Relaxed structures: Pm-3m BaNbO3(110) on R-3m Bi(0001)

4 cells of BaNbO3(110) on 5 of Bi(0001), with [001] along [10-10]; the film is strained by −2.2% and −4.2% in the plane and +2.6% along its normal. The learned potential PET-MAD placed the film on the substrate, for up to three pairs of terminations. DFT then relaxed up to 6 Å on each side of the interface, with the rest of the substrate held and the rest of the film rigid, and the same atoms of each slab alone.

The interface (16 Ba, 30 Bi, 16 Nb and 48 O atoms), relaxed in r2SCAN+rVV10:
110
Lattice="0 7.8353 0 -11.3092 -3.9176 0 0 0 38.4" pbc="T T F"
Bi -6.792 -1.302 7.515
Bi -9.053 2.616 7.515
Bi -4.53 2.616 7.515
Bi -0.006 2.616 7.515
Bi -2.268 6.534 7.515
Bi -9.055 0.007 9.115
Bi -4.531 0.007 9.115
Bi -0.007 0.007 9.115
Bi -6.793 3.924 9.115
Bi -2.269 3.924 9.115
Bi -9.05 -2.613 11.662
Bi -6.788 1.305 11.662
Bi -2.265 1.305 11.662
Bi -4.527 5.223 11.662
Bi -0.003 5.223 11.662
Bi -2.268 6.497 13.241
Bi -6.798 -1.321 13.265
Bi -9.025 2.594 13.263
Bi -4.527 2.629 13.291
Bi -0.004 2.642 13.303
Bi -0.029 7.778 15.397
Bi -4.556 -0.011 15.534
Bi -8.957 0.102 15.916
Bi -2.292 4.032 15.92
Bi -7.043 4.072 15.988
Bi -2.215 1.186 17.026
Bi -9.599 -2.5 17.372
Bi -6.452 1.42 17.38
Bi -11.212 1.492 17.396
Bi -4.72 5.388 17.427
O -8.366 2.044 19.447
O -2.548 5.963 19.55
O -8.111 -1.835 19.644
O -2.621 2.117 19.553
Ba -6.868 3.938 20.43
Ba -1.211 0.094 20.469
Ba -1.236 3.981 20.586
Nb -9.605 -1.899 20.722
Ba -6.898 0.111 20.653
Nb -9.663 2.012 20.707
Nb -4.001 2.023 20.738
Nb -3.977 5.939 20.686
O -9.874 0.054 20.802
O -4.214 0.071 20.753
O -9.843 3.995 20.792
O -4.213 3.993 20.82
O -11.278 -1.904 22.142
O -5.642 -1.885 22.122
O -11.296 2.05 22.128
O -5.614 2.041 22.18
O -8.479 -1.881 22.331
O -8.443 2.028 22.254
O -2.815 2.019 22.305
O -2.807 5.959 22.277
Nb -6.967 -1.893 23.653
Ba -9.814 0.071 23.67
O -6.959 0.072 23.674
Ba -4.154 0.063 23.667
O -1.311 0.07 23.686
Nb -6.966 2.034 23.663
Nb -1.308 2.024 23.653
Ba -9.812 3.981 23.656
O -6.966 3.99 23.684
Ba -4.158 3.99 23.657
O -1.305 3.988 23.655
Nb -1.32 5.95 23.652
O -11.195 -1.887 25.136
O -8.363 -1.89 25.137
O -5.54 -1.887 25.136
O -11.195 2.031 25.136
O -8.363 2.028 25.137
O -5.54 2.031 25.136
O -2.709 2.028 25.137
O -2.709 5.945 25.137
Nb -9.774 -1.888 26.631
O -9.783 0.07 26.602
Ba -6.971 0.066 26.64
O -4.128 0.07 26.602
Ba -1.316 0.066 26.64
Nb -9.774 2.029 26.631
Nb -4.12 2.029 26.631
O -9.783 3.988 26.602
Ba -6.971 3.984 26.64
O -4.128 3.988 26.602
Ba -1.316 3.984 26.64
Nb -4.12 5.947 26.631
O -11.24 -1.888 28.023
O -5.586 -1.888 28.023
O -11.24 2.03 28.023
O -5.586 2.03 28.023
O -8.4 -1.89 28.097
O -8.4 2.028 28.097
O -2.746 2.028 28.097
O -2.746 5.945 28.097
Nb -6.753 -1.892 29.62
O -6.993 0.07 29.571
O -1.338 0.07 29.571
Nb -6.753 2.026 29.62
Nb -1.099 2.026 29.62
O -6.993 3.987 29.571
O -1.338 3.987 29.571
Nb -1.099 5.943 29.62
Ba -9.669 0.067 29.763
Ba -4.014 0.067 29.763
Ba -9.669 3.985 29.763
Ba -4.014 3.985 29.763
O -11.089 -1.89 30.877
O -11.089 2.028 30.877
O -5.435 2.028 30.877
O -5.435 5.945 30.877

The strained slab of Pm-3m BaNbO3(110) alone (16 Ba, 16 Nb and 48 O atoms), relaxed in r2SCAN+rVV10:
80
Lattice="0 7.8353 0 -11.3092 -3.9176 0 0 0 25.6" pbc="T T F"
O -8.293 -1.895 7.101
O -8.293 2.022 7.101
O -2.638 2.022 7.101
O -2.638 5.94 7.101
Ba -6.908 0.063 8.219
Ba -1.254 0.063 8.219
Ba -6.908 3.981 8.219
Ba -1.254 3.981 8.219
Nb -9.63 -1.896 8.339
Nb -9.631 2.022 8.339
Nb -3.976 2.022 8.339
Nb -3.976 5.939 8.339
O -9.912 0.064 8.371
O -4.257 0.064 8.371
O -9.912 3.981 8.371
O -4.257 3.981 8.371
O -11.296 -1.895 9.824
O -5.642 -1.895 9.824
O -11.296 2.022 9.824
O -5.642 2.022 9.824
O -8.489 -1.896 9.937
O -8.489 2.022 9.937
O -2.835 2.022 9.937
O -2.835 5.94 9.937
Nb -6.982 -1.897 11.304
Ba -9.834 0.062 11.319
O -6.996 0.063 11.316
Ba -4.18 0.062 11.319
O -1.342 0.063 11.316
Nb -6.982 2.021 11.304
Nb -1.327 2.021 11.304
Ba -9.834 3.979 11.319
O -6.996 3.98 11.316
Ba -4.18 3.979 11.319
O -1.342 3.98 11.316
Nb -1.327 5.939 11.304
O -11.221 -1.894 12.795
O -8.39 -1.897 12.796
O -5.567 -1.894 12.795
O -11.221 2.023 12.795
O -8.39 2.02 12.796
O -5.567 2.023 12.795
O -2.736 2.02 12.796
O -2.736 5.938 12.796
Nb -9.801 -1.896 14.29
O -9.81 0.063 14.261
Ba -6.997 0.059 14.299
O -4.155 0.063 14.261
Ba -1.343 0.059 14.299
Nb -9.801 2.022 14.29
Nb -4.146 2.022 14.29
O -9.81 3.981 14.261
Ba -6.997 3.977 14.299
O -4.155 3.981 14.261
Ba -1.343 3.977 14.299
Nb -4.146 5.94 14.29
O -11.267 -1.895 15.682
O -5.612 -1.895 15.682
O -11.267 2.023 15.682
O -5.612 2.023 15.682
O -8.427 -1.897 15.756
O -8.427 2.02 15.756
O -2.772 2.02 15.756
O -2.772 5.938 15.756
O -7.02 0.062 17.229
O -1.365 0.062 17.229
O -7.02 3.98 17.229
O -1.365 3.98 17.229
Nb -6.78 -1.899 17.279
Nb -6.78 2.018 17.279
Nb -1.126 2.018 17.279
Nb -1.126 5.936 17.279
Ba -9.696 0.06 17.422
Ba -4.041 0.06 17.422
Ba -9.696 3.977 17.422
Ba -4.041 3.977 17.422
O -11.116 -1.897 18.535
O -11.116 2.02 18.535
O -5.461 2.02 18.535
O -5.461 5.938 18.535
